Relaxed structures from a DFT study of the aqueous cleavage of the Si-Sn bond of SiH2(OH)-SnH3 (a cluster model of SiGeSn) by HF; 3 further explicit waters

They can include metastable forms and fragments. Learned potentials proposed many of the starting structures.

The reactants' complex (1 F, 13 H, 4 O, 1 Si and 1 Sn atoms, singlet), relaxed in B3LYP-D4 in a continuum of water:
20
pbc="F F F"
O -1.231 0.99 -0.856
Si -2.215 0.268 0.274
Sn -1.027 -1.687 1.48
F 2.357 -1.133 -1.057
O 0.921 2.447 0.028
O 0.067 -0.676 -2.466
O 2.292 0.321 0.851
H -0.757 0.388 -1.502
H -2.571 1.336 1.239
H -3.466 -0.225 -0.364
H -0.387 -2.835 0.376
H 0.287 -1.125 2.443
H -2.097 -2.518 2.539
H 0.642 3.049 0.735
H 2.327 -0.512 -0.228
H 1.753 -0.102 1.542
H 0.091 2.013 -0.288
H 0.922 -0.861 -2.019
H 0.304 -0.286 -3.321
H 1.789 1.149 0.593

The products' complex (1 F, 13 H, 4 O, 1 Si and 1 Sn atoms, singlet), relaxed in B3LYP-D4 in a continuum of water:
20
pbc="F F F"
O 0.866 1.303 0.947
Si 1.26 0.507 2.31
Sn -0.888 -2.252 -0.14
F 2.453 1.311 3.073
O 1.736 0.674 -1.437
O -1.707 1.698 -0.055
O -0.769 0.866 -2.514
H 1.271 1.052 0.054
H 1.802 -0.837 2.039
H 0.112 0.535 3.231
H -1.213 -3.874 0.306
H -1.988 -1.765 -1.358
H 0.714 -2.13 -0.726
H -0.844 1.582 0.402
H -1.115 -0.028 -2.658
H 0.864 0.702 -1.912
H 1.986 -0.264 -1.437
H -2.273 1.003 0.314
H -1.072 -1.246 1.232
H -1.196 1.162 -1.672

An intermediate (1 F, 13 H, 4 O, 1 Si and 1 Sn atoms, singlet), relaxed in B3LYP-D4 in a continuum of water:
20
pbc="F F F"
O -1.239 0.872 0.112
Si -1.464 0.356 -2.011
Sn 0.674 -1.074 -1.772
F -1.762 0.049 -3.658
O -0.677 -1.284 1.741
O 1.011 2.244 0.753
O 1.723 0.063 2.259
H -0.449 1.442 0.312
H -1.336 1.825 -2.119
H -2.732 -0.197 -1.491
H 1.229 -1.659 -3.296
H 1.983 -0.217 -1.058
H 0.411 -2.465 -0.788
H -0.562 -2.074 1.186
H 0.855 2.991 1.35
H 2.443 -0.436 1.844
H 0.919 -0.485 2.112
H 1.358 1.517 1.33
H -1.242 -1.565 2.479
H -1.146 0.098 0.717

An intermediate (1 F, 13 H, 4 O, 1 Si and 1 Sn atoms, singlet), relaxed in B3LYP-D4 in a continuum of water:
20
pbc="F F F"
O 0.726 -0.552 1.506
Si 1.097 0.872 2.214
Sn 2.021 -1.007 -2.334
F 0.21 2.057 1.52
O -0.709 1.786 -1.208
O -1.73 -0.542 -1.365
O -1.8 -1.52 0.976
H 1.183 -0.809 0.653
H 2.505 1.249 2
H 0.664 0.816 3.618
H 1.516 0.725 -2.125
H 0.275 -1.532 -2.461
H 1.956 -1.248 -0.531
H -1.809 -0.946 -0.41
H -0.526 2.018 -0.28
H 0.168 1.508 -1.567
H -0.928 -1.209 1.316
H -1.401 0.436 -1.259
H -2.467 -1.1 1.543
H -0.95 -1.004 -1.807

An intermediate (1 F, 13 H, 4 O, 1 Si and 1 Sn atoms, singlet), relaxed in B3LYP-D4 in a continuum of water:
20
pbc="F F F"
O -0.245 -2.068 -1.136
Si 0.73 -1.512 0.272
Sn -1.329 -0.621 1.602
F 1.746 -0.711 1.608
O -0.274 2.133 -0.734
O -0.874 0.249 -2.258
O 1.743 1.834 0.782
H -1.013 -2.621 -0.926
H 1.555 -0.722 -0.675
H 1.228 -2.847 0.696
H -2.864 -0.968 0.874
H -1.354 1.089 1.863
H -1.446 -1.284 3.199
H 1.817 0.913 1.141
H 0.574 1.971 -0.148
H -0.488 1.306 -1.376
H -0.391 0.315 -3.098
H -0.673 -0.668 -1.894
H -1.021 2.213 -0.113
H 2.579 2 0.319
